Relaxed point defects in AgZnInSe3 (C2221)

Each is one defect in a periodic cell, named by the atoms that it adds and removes. Nearby atoms may have rearranged, and its site needn't be the most stable one. Unless it was free, the lattice is the bulk crystal's, which may come from another functional.

One interstitial Ag atom (Ag9In8Se24Zn8, charge +1), relaxed in r2SCAN:
49
Lattice="2.9879 -8.8799 5.9148 2.9879 -8.8799 -5.9148 8.9636 8.8799 0" pbc="T T T"
Ag 6.064 -7.262 -4.424
Zn 8.969 -4.374 -4.444
In 11.958 -1.49 -4.421
Se 4.519 -8.848 -2.971
Se 4.478 -3.115 -3.011
Se 10.485 -3.097 -2.995
Se 7.521 -0.026 -2.984
Se 10.505 3.119 -2.943
Se 7.502 -5.684 -2.822
Ag 2.849 -1.683 -1.561
In 5.989 1.531 -1.614
Zn 9.075 4.55 -1.568
Ag 5.939 -10.481 -1.479
In 2.991 -7.356 -1.482
Zn 11.969 -4.405 -1.496
Ag 9 -1.595 -1.456
Zn 5.862 -4.347 -1.404
In 8.961 -7.347 -1.328
Se 4.47 -0.09 -0.105
Se 7.462 3.196 -0.141
Se 7.479 -14.67 -0.03
Se 4.464 -11.999 0.032
Se 10.415 -11.996 0.025
Se 7.42 -8.907 0.023
Se 13.442 -8.85 0.021
Se 4.446 -5.773 -0.015
Se 10.477 -5.729 -0.016
Se 7.465 -3.116 0.017
Se 10.43 0.037 0.007
Se 1.473 -3.121 0.077
Zn 5.988 -13.353 1.445
In 11.954 -1.497 1.447
In 8.959 -10.406 1.488
Ag 5.98 -7.262 1.488
Ag 11.95 -7.256 1.498
Zn 2.962 -4.5 1.5
Zn 8.969 -4.45 1.472
In 5.957 -1.628 1.5
Ag 5.983 1.538 1.468
Ag 8.875 1.606 1.492
Se 4.484 -8.856 2.934
Se 4.45 -3.149 2.944
Se 10.492 -3.104 2.887
Se 7.47 -5.731 2.966
Se 10.444 3.086 2.993
Se 7.474 -0.092 3.064
In 2.99 -7.351 4.438
Zn 5.952 -4.433 4.443
Ag 9.102 -1.695 4.553

One interstitial Zn atom (Ag8In8Se24Zn9, charge +2), relaxed in r2SCAN:
49
Lattice="2.9879 -8.8799 5.9148 2.9879 -8.8799 -5.9148 8.9636 8.8799 0" pbc="T T T"
Zn 8.788 -4.472 -4.478
Ag 5.924 -7.215 -4.438
In 11.938 -1.35 -4.403
Se 4.492 -3.151 -2.995
Se 10.508 -3.162 -3.04
Se 7.505 -0.047 -3.002
Se 4.538 -8.85 -2.923
Se 7.477 -5.788 -2.914
Se 10.49 3.108 -2.932
Zn 8.917 4.463 -1.659
Ag 6.017 -10.474 -1.458
In 8.971 -7.384 -1.49
In 3.006 -7.329 -1.459
Zn 5.982 -4.426 -1.489
Ag 3.069 -1.589 -1.496
In 5.891 1.349 -1.547
Ag 8.89 -1.568 -1.394
Zn 11.987 -4.42 -1.316
Se 7.427 -14.628 -0.068
Se 7.376 3.133 -0.126
Se 10.401 -11.976 -0.004
Se 7.457 -8.858 0.007
Se 13.366 -8.877 -0.018
Se 4.509 -5.775 -0.027
Se 10.437 -5.789 -0.044
Se 7.463 -3.166 0.034
Se 10.457 0.002 -0.026
Se 4.499 -11.952 0.054
Se 1.407 -3.143 0.079
Se 4.439 -0.023 0.076
Zn 5.967 -13.337 1.476
In 8.92 -10.423 1.462
Ag 6 -7.267 1.525
Ag 11.94 -7.245 1.498
Zn 8.97 -4.499 1.464
Zn 3.164 -4.436 1.495
In 6.04 -1.535 1.475
In 11.941 -1.514 1.476
Ag 8.992 1.626 1.454
Zn 8.947 4.261 1.472
Se 4.548 -3.077 2.943
Se 10.424 -3.087 2.873
Se 7.518 0.031 2.925
Se 4.523 -8.921 2.955
Se 7.524 -5.783 3.021
Se 10.56 3.159 3.049
Zn 5.983 -4.446 4.419
Ag 8.928 -1.611 4.414
In 3.069 -7.47 4.501

Zn in place of one Se atom (Ag8In8Se23Zn9, charge -3, atomic moments summing to 0.6 μB), relaxed in r2SCAN:
48
Lattice="2.9879 -8.8799 5.9148 2.9879 -8.8799 -5.9148 8.9636 8.8799 0" pbc="T T T"
Zn 9.097 -4.52 -4.528
Ag 5.81 -7.507 -4.425
In 12.026 -1.517 -4.376
Se 7.544 -5.905 -3.197
Se 4.439 -3.075 -3.187
Se 10.443 -3.123 -3.021
Se 7.481 -0.141 -2.865
Se 4.249 -8.772 -2.812
Se 10.588 3.073 -2.831
Zn 6.455 -4.018 -2.015
Zn 11.948 -4.462 -1.567
In 8.964 -7.232 -1.463
Ag 3.012 -1.573 -1.528
In 5.922 1.474 -1.457
Zn 9.076 4.418 -1.514
Ag 5.745 -10.267 -1.331
Ag 8.342 -2.367 -1.251
In 2.929 -7.296 -0.716
Se 7.428 -14.714 -0.054
Se 10.017 -0.588 -0.132
Se 7.556 3.034 -0.093
Se 4.375 -12.044 0.042
Se 10.444 -12.024 0.031
Se 13.461 -8.887 0.022
Se 7.445 -8.732 0.032
Se 10.573 -5.816 0.009
Se 4.924 -5.159 -0.009
Se 4.475 -0.049 0.035
Se 1.537 -3.102 0.054
Zn 6.934 -3.713 0.36
Ag 9.171 1.421 1.334
Zn 5.891 -13.417 1.437
In 8.955 -10.342 1.392
Zn 9.071 -4.337 1.373
In 11.751 -1.599 1.435
Ag 5.783 -7.141 1.476
Zn 3.207 -4.297 1.552
In 6.144 -1.621 1.56
Ag 12.006 -7.348 1.694
Se 4.403 -8.922 2.841
Se 10.52 3.11 2.877
Se 7.516 -5.749 3.01
Se 7.487 0.152 3.02
Se 10.459 -3.152 3.055
Se 4.373 -2.948 3.229
In 2.954 -7.379 4.389
Zn 5.922 -4.419 4.418
Ag 8.887 -1.527 4.451

Zn in place of one In atom (Ag8In7Se24Zn9, charge -1), relaxed in r2SCAN:
48
Lattice="2.9879 -8.8799 5.9148 2.9879 -8.8799 -5.9148 8.9636 8.8799 0" pbc="T T T"
Ag 6.031 -7.298 -4.466
Zn 8.957 -4.465 -4.442
In 11.954 -1.523 -4.433
Se 4.5 -8.873 -2.964
Se 4.499 -3.112 -2.989
Se 10.463 -3.108 -2.992
Se 7.482 0.003 -2.955
Se 7.486 -5.751 -2.909
Se 10.481 3.119 -2.925
Ag 6.016 -10.517 -1.501
In 8.993 -7.404 -1.536
In 3.002 -7.349 -1.469
Zn 11.949 -4.432 -1.481
Zn 8.953 4.459 -1.478
Zn 6.023 -4.37 -1.436
Ag 3.026 -1.571 -1.423
Ag 8.921 -1.642 -1.431
In 5.942 1.476 -1.424
Se 10.422 -5.77 -0.06
Se 7.477 -14.633 -0.048
Se 4.468 -11.992 0.031
Se 10.435 -11.997 0.028
Se 7.461 -8.873 -0.001
Se 13.435 -8.884 -0.014
Se 4.475 -5.752 -0.04
Se 1.475 -3.121 0.036
Se 10.448 0.003 -0.004
Se 7.458 3.107 -0.036
Se 7.386 -3.052 0.115
Se 4.553 -0.078 0.079
Zn 8.917 -4.434 1.438
Zn 5.993 -13.333 1.474
In 8.965 -10.4 1.48
Ag 5.985 -7.26 1.501
Ag 11.94 -7.267 1.475
Zn 3.042 -4.41 1.51
Zn 5.974 -1.537 1.474
In 11.944 -1.526 1.487
Ag 8.925 1.569 1.536
Se 4.564 -3.04 2.845
Se 10.459 -3.123 2.912
Se 7.391 -0.082 2.873
Se 4.496 -8.886 2.964
Se 7.509 -5.771 3.016
Se 10.486 3.123 2.98
In 2.995 -7.342 4.44
Zn 5.946 -4.374 4.371
Ag 8.913 -1.566 4.401

In in place of one Se atom (Ag8In9Se23Zn8, charge +1), loosely relaxed in r2SCAN:
48
Lattice="2.9879 -8.8799 5.9148 2.9879 -8.8799 -5.9148 8.9636 8.8799 0" pbc="T T T"
Zn 9.053 -4.433 -4.485
In 11.917 -1.547 -4.444
Ag 5.741 -7.102 -4.19
Se 7.572 -5.785 -2.973
Se 4.558 -3.092 -2.983
Se 10.473 -3.101 -2.961
Se 4.516 -8.963 -2.945
Se 7.431 0.102 -2.881
Se 10.509 3.108 -2.934
Ag 2.761 -1.805 -1.639
In 5.821 1.758 -1.553
In 3.014 -7.353 -1.478
In 9.03 -7.409 -1.511
Zn 6.045 -4.441 -1.491
Zn 11.984 -4.427 -1.49
Ag 8.978 -1.516 -1.504
Zn 8.985 4.462 -1.508
Ag 6.041 -10.479 -1.414
Se 4.507 -5.772 -0.063
Se 10.481 -5.778 -0.081
Se 7.501 3.134 -0.076
Se 7.479 -14.647 -0.049
Se 4.504 -12.012 0.043
Se 7.499 -8.861 0.009
Se 13.404 -8.902 -0.002
Se 7.454 -3.061 -0.029
In 4.243 0.031 -0.006
Se 10.518 -0.003 0.016
Se 10.481 -11.957 0.06
Se 1.486 -3.173 0.104
Zn 9.06 -4.341 1.345
Zn 6.002 -13.326 1.499
In 9.033 -10.337 1.505
Ag 11.939 -7.279 1.506
Ag 6.079 -7.209 1.475
Zn 3.001 -4.578 1.508
In 5.752 -1.789 1.527
In 12.042 -1.504 1.492
Ag 8.906 1.531 1.467
Se 7.512 -5.524 2.835
Se 7.361 -0.112 2.818
Se 10.525 -3.07 2.897
Se 4.586 -8.791 2.985
Se 10.429 3.033 2.981
Se 4.402 -3.309 3.071
Ag 8.936 -1.581 4.365
In 2.955 -7.361 4.472
Zn 6.071 -4.409 4.472

In in place of one Se atom (Ag8In9Se23Zn8, charge -1), loosely relaxed in r2SCAN:
48
Lattice="2.9879 -8.8799 5.9148 2.9879 -8.8799 -5.9148 8.9636 8.8799 0" pbc="T T T"
Zn 9.076 -4.469 -4.448
In 12.018 -1.542 -4.417
Ag 5.591 -6.983 -4.098
Se 4.553 -3.115 -2.958
Se 10.519 -3.109 -2.963
Se 7.57 -5.811 -2.932
Se 7.403 0.08 -2.885
Se 10.501 3.1 -2.917
Se 4.483 -8.934 -2.801
Ag 2.584 -1.897 -1.797
In 9.052 -7.44 -1.482
Zn 11.995 -4.461 -1.489
Ag 8.894 -1.596 -1.55
Zn 8.932 4.395 -1.469
Ag 6.101 -10.588 -1.445
In 2.96 -7.347 -1.383
Zn 6.079 -4.444 -1.442
In 5.706 1.419 -1.178
Se 7.428 -14.548 -0.064
Se 10.506 -5.807 -0.051
Se 4.46 -11.993 0.044
Se 7.488 -8.894 0.018
Se 13.481 -8.922 0.021
Se 4.515 -5.773 -0.027
Se 7.504 -3.135 0.032
Se 10.36 0.003 -0.002
Se 7.474 3.089 -0.041
Se 10.473 -12.014 0.101
Se 1.468 -3.251 0.105
In 3.572 -0.062 0.05
In 5.772 -1.444 1.229
Zn 9.007 -4.464 1.427
In 11.889 -1.518 1.426
Zn 5.972 -13.301 1.509
In 9.041 -10.361 1.521
Ag 11.954 -7.345 1.535
Ag 6.141 -7.178 1.514
Zn 3.092 -4.502 1.581
Ag 8.872 1.58 1.575
Se 4.476 -8.822 2.821
Se 10.504 -3.123 2.915
Se 7.45 -0.124 2.943
Se 7.621 -5.694 2.999
Se 4.587 -3.18 2.954
Se 10.507 3.056 3.005
Zn 6.093 -4.408 4.389
In 3.032 -7.385 4.478
Ag 8.963 -1.635 4.453

In in place of one Zn atom (Ag8In9Se24Zn7, charge +1), relaxed in r2SCAN:
48
Lattice="2.9879 -8.8799 5.9148 2.9879 -8.8799 -5.9148 8.9636 8.8799 0" pbc="T T T"
Ag 6.018 -7.307 -4.395
Zn 8.948 -4.465 -4.45
In 11.939 -1.529 -4.438
Se 4.487 -8.885 -2.969
Se 10.444 -3.116 -3.02
Se 7.487 -5.758 -2.92
Se 4.555 -3.035 -2.928
Se 7.497 -0.009 -2.94
Se 10.399 3.029 -2.858
Ag 6.023 -10.454 -1.501
In 8.966 -7.361 -1.49
Zn 11.895 -4.451 -1.54
Ag 8.968 -1.629 -1.463
In 5.974 1.518 -1.478
In 3.019 -7.411 -1.424
Zn 6.024 -4.445 -1.441
Ag 2.931 -1.575 -1.439
Zn 8.919 4.479 -1.433
Se 7.532 -14.725 -0.111
Se 10.437 -5.759 -0.056
Se 10.427 -12.007 0.028
Se 4.397 -11.93 -0.046
Se 7.454 -8.863 0.002
Se 13.425 -8.883 -0.002
Se 4.46 -5.753 -0.048
Se 1.466 -3.127 0.039
Se 4.475 -0.01 -0.005
Se 10.41 -0.002 0.014
Se 7.438 3.105 -0.029
Se 7.459 -3.115 0.053
In 9.007 -10.355 1.438
Ag 11.893 -7.297 1.447
In 5.977 -13.35 1.476
Ag 5.971 -7.25 1.476
Zn 2.984 -4.46 1.472
Zn 8.962 -4.468 1.469
In 5.978 -1.519 1.486
In 11.892 -1.506 1.515
Ag 8.943 1.617 1.504
Se 4.5 -8.883 2.922
Se 4.491 -3.124 2.907
Se 10.46 -3.138 2.926
Se 7.501 -5.774 2.978
Se 7.486 -0.009 2.963
Se 10.479 3.12 2.989
In 2.952 -7.405 4.392
Zn 6.013 -4.391 4.374
Ag 8.961 -1.614 4.45
